Relaxed structures: Fm-3m ScSb(100) on Fm-3m SrS(100)

1 cell of ScSb(100) on 1 of SrS(100), with [01-1] along [011]; the film is strained by +2.6% and +2.6% in the plane and −0.8% along its normal. The learned potential PET-MAD placed the film on the substrate, for up to three pairs of terminations. DFT then relaxed up to 6 Å on each side of the interface, with the rest of the substrate held and the rest of the film rigid, and the same atoms of each slab alone.

The interface (6 S, 4 Sb, 4 Sc and 6 Sr atoms), relaxed in r2SCAN+rVV10:
20
Lattice="4.2603 0 0 0 4.2603 0 0 0 40.32" pbc="T T F"
S 0.004 0.003 6.723
Sr 2.134 2.133 6.769
Sr 0.005 0.004 9.711
S 2.133 2.134 9.726
S 0 0 12.733
Sr 2.13 2.13 12.733
Sr 0 0 15.745
S 2.13 2.13 15.745
S 4.259 0 18.728
Sr 2.129 2.13 18.775
Sr 0 0.002 21.699
S 2.13 2.132 21.828
Sc 2.13 2.132 24.642
Sb 0 0.001 24.81
Sb 2.131 2.132 27.637
Sc 0.001 0.002 27.677
Sb 0 0.003 30.542
Sc 2.133 2.134 30.623
Sc 4.259 0.008 33.349
Sb 2.132 2.135 33.614

The strained slab of Fm-3m ScSb(100) alone (4 Sb and 4 Sc atoms), relaxed in r2SCAN+rVV10:
8
Lattice="4.2603 0 0 0 4.2603 0 0 0 22.4" pbc="T T F"
Sb 0.001 0.014 6.717
Sc 2.131 2.145 6.968
Sc 0.001 0.012 9.686
Sb 2.131 2.142 9.796
Sb 0.001 0.008 12.621
Sc 2.134 2.14 12.703
Sc 0 0.014 15.429
Sb 2.133 2.141 15.693
